Relaxed crystal structures

Cu2B2S3 (P31m), relaxed in PBE:
{"group": "P31m", "cell": {"a": 5.709, "c": 7.488}, "sites": [["Cu", "1a", 0, 0, 0], ["Cu", "3c", 0.4982, 0, 0.2872], ["B", "2b", "1/3", "2/3", 0.6632], ["B", "2b", "1/3", "2/3", 0.8925], ["S", "3c", 0.3861, 0, 0.0036], ["S", "3c", 0.6296, 0, 0.5637]]}

Cu2B2S3 (C2/m), no spin, relaxed in PBE:
{"group": "C2/m", "cell": {"a": 5.74, "b": 9.945, "c": 7.95, "beta": 107.69}, "sites": [["Cu", "4i", 0.0888, 0, 0.1931], ["Cu", "4h", 0, 0.2049, 0.5], ["B", "8j", 0.0459, 0.3382, 0.1132], ["S", "4i", 0.4851, 0, 0.2287], ["S", "8j", 0.9008, 0.1912, 0.2136]]}

Cu2B2S3 (C2/m), relaxed in PBE:
{"group": "C2/m", "cell": {"a": 5.741, "b": 9.945, "c": 7.95, "beta": 107.69}, "sites": [["Cu", "4g", 0, 0.2048, 0], ["Cu", "4i", 0.0887, 0, 0.6929], ["B", "8j", 0.0459, 0.3382, 0.6131], ["S", "4i", 0.485, 0, 0.7286], ["S", "8j", 0.0992, 0.1912, 0.2864]]}

Cu3BS3 (Cmc21), relaxed in PBE:
{"group": "Cmc2_1", "cell": {"a": 10.629, "b": 6.821, "c": 5.787}, "sites": [["Cu", "8b", 0.1561, 0.2968, 0.99], ["Cu", "4a", 0, 0.5212, 0.2014], ["B", "4a", 0, 0.1419, 0.4701], ["S", "8b", 0.1453, 0.2958, 0.387], ["S", "4a", 0, 0.1163, 0.815]]}

Cu2B2S3 (R-3c), relaxed in PBE:
{"group": "R-3c", "cell": {"a": 5.755, "c": 19.054}, "sites": [["Cu", "12c", 0, 0, 0.1836], ["B", "12c", 0, 0, 0.0462], ["S", "18e", 0.3567, 0, 0.25]]}
